Relaxed surfaces of Er3Ru2SiGe2 (Cmcm)

Miller indices refer to the conventional cell with roughly a = 4.2 Å, b = 10.7 Å, c = 13.7 Å. A slab's termination, or an adsorbate's site, needn't be the most stable one. Unless it was free, the lattice is the bulk crystal's, which may come from another functional.

A (010) slab (12 Er, 8 Ge, 8 Ru and 4 Si atoms), relaxed in r2SCAN:
32
Lattice="4.2177 0 0 0 13.6801 0 0 0 24.242" pbc="T T F"
Er 0 1.513 7.841
Er 0 5.327 7.841
Ge 2.109 7.436 7.974
Ge 2.109 13.084 7.974
Er 2.109 10.26 8.298
Si 2.109 3.42 8.704
Ru 0 7.973 9.11
Ru 0 12.547 9.11
Ru 2.109 1.167 9.802
Ru 2.109 5.673 9.802
Si 0 10.26 10.224
Er 0 3.42 10.665
Ge 0 0.546 10.908
Ge 0 6.294 10.908
Er 2.109 8.407 11.216
Er 2.109 12.113 11.216
Er 2.109 1.567 13.026
Er 2.109 5.273 13.026
Ge 0 7.386 13.334
Ge 0 13.134 13.334
Er 0 10.26 13.577
Si 0 3.42 14.018
Ru 2.109 8.007 14.44
Ru 2.109 12.513 14.44
Ru 0 1.133 15.132
Ru 0 5.707 15.132
Si 2.109 10.26 15.538
Er 2.109 3.42 15.944
Ge 2.109 0.596 16.268
Ge 2.109 6.244 16.268
Er 0 8.353 16.401
Er 0 12.167 16.401

A (010) slab with N added as an adsorbate (24 Er, 16 Ge, 1 N, 16 Ru and 8 Si atoms), relaxed in r2SCAN with the first 36 atoms held:
65
Lattice="8.4354 0 0 0 13.6801 0 0 0 24.242" pbc="T T F"
Er 0 1.513 6.591
Er 4.218 1.513 6.591
Er 0 5.327 6.591
Er 4.218 5.327 6.591
Ge 2.109 7.436 6.724
Ge 6.327 7.436 6.724
Ge 2.109 13.084 6.724
Ge 6.327 13.084 6.724
Er 2.109 10.26 7.048
Er 6.327 10.26 7.048
Si 2.109 3.42 7.454
Si 6.327 3.42 7.454
Ru 0 7.973 7.86
Ru 4.218 7.973 7.86
Ru 0 12.547 7.86
Ru 4.218 12.547 7.86
Ru 2.109 1.167 8.552
Ru 6.327 1.167 8.552
Ru 2.109 5.673 8.552
Ru 6.327 5.673 8.552
Si 0 10.26 8.974
Si 4.218 10.26 8.974
Er 0 3.42 9.415
Er 4.218 3.42 9.415
Ge 0 0.546 9.658
Ge 4.218 0.546 9.658
Ge 0 6.294 9.658
Ge 4.218 6.294 9.658
Er 2.109 8.407 9.966
Er 6.327 8.407 9.966
Er 2.109 12.113 9.966
Er 6.327 12.113 9.966
Er 2.109 1.567 11.776
Er 6.327 1.567 11.776
Er 2.109 5.273 11.776
Er 6.327 5.273 11.776
Ge 0.006 7.379 12.081
Ge 4.216 7.39 12.094
Ge 0.006 13.141 12.081
Ge 4.216 13.13 12.094
Er 0.015 10.26 12.264
Er 4.31 10.26 12.32
Si 4.215 3.42 12.737
Si 8.433 3.42 12.807
Ru 2.105 8.015 13.195
Ru 6.348 8.027 13.181
Ru 2.105 12.505 13.195
Ru 6.348 12.493 13.181
Ru 0.007 1.147 13.869
Ru 4.222 1.134 13.887
Ru 0.007 5.693 13.869
Ru 4.222 5.706 13.887
Si 2.178 10.26 14.201
Si 6.351 10.26 14.254
Er 2.146 3.42 14.692
Er 6.287 3.42 14.697
Ge 2.094 0.594 15.003
Ge 6.341 0.596 15.004
Ge 2.094 6.246 15.003
Ge 6.341 6.244 15.004
Er 4.206 8.326 15.139
Er 4.206 12.194 15.139
Er 8.345 8.421 15.288
Er 8.345 12.099 15.288
N 7.307 10.26 15.747

A (010) slab with N added as an adsorbate (24 Er, 16 Ge, 1 N, 16 Ru and 8 Si atoms), relaxed in r2SCAN with the first 36 atoms held:
65
Lattice="8.4354 0 0 0 13.6801 0 0 0 24.242" pbc="T T F"
Er 0 1.513 6.591
Er 4.218 1.513 6.591
Er 0 5.327 6.591
Er 4.218 5.327 6.591
Ge 2.109 7.436 6.724
Ge 6.327 7.436 6.724
Ge 2.109 13.084 6.724
Ge 6.327 13.084 6.724
Er 2.109 10.26 7.048
Er 6.327 10.26 7.048
Si 2.109 3.42 7.454
Si 6.327 3.42 7.454
Ru 0 7.973 7.86
Ru 4.218 7.973 7.86
Ru 0 12.547 7.86
Ru 4.218 12.547 7.86
Ru 2.109 1.167 8.552
Ru 6.327 1.167 8.552
Ru 2.109 5.673 8.552
Ru 6.327 5.673 8.552
Si 0 10.26 8.974
Si 4.218 10.26 8.974
Er 0 3.42 9.415
Er 4.218 3.42 9.415
Ge 0 0.546 9.658
Ge 4.218 0.546 9.658
Ge 0 6.294 9.658
Ge 4.218 6.294 9.658
Er 2.109 8.407 9.966
Er 6.327 8.407 9.966
Er 2.109 12.113 9.966
Er 6.327 12.113 9.966
Er 2.109 1.567 11.776
Er 6.327 1.567 11.776
Er 2.109 5.273 11.776
Er 6.327 5.273 11.776
Ge 4.245 7.377 12.098
Ge 8.408 7.377 12.098
Ge 4.245 13.143 12.098
Ge 8.408 13.143 12.098
Er 4.453 10.26 12.28
Er 8.2 10.26 12.28
Si 4.228 3.42 12.787
Si 8.425 3.42 12.787
Ru 2.109 7.983 13.103
Ru 2.109 12.537 13.103
Ru 6.327 8.032 13.195
Ru 6.327 12.488 13.195
Ru 0.007 1.125 13.903
Ru 4.211 1.125 13.903
Ru 0.007 5.715 13.903
Ru 4.211 5.715 13.903
Si 2.109 10.26 13.861
Si 6.327 10.26 14.451
Er 2.109 3.42 14.697
Er 6.327 3.42 14.717
Ge 6.327 0.541 14.974
Ge 2.109 0.587 15.04
Ge 2.109 6.253 15.04
Ge 6.327 6.299 14.974
Er 0.28 8.536 15.242
Er 3.938 8.536 15.242
Er 0.28 11.984 15.242
Er 3.938 11.984 15.242
N 2.109 10.26 15.673
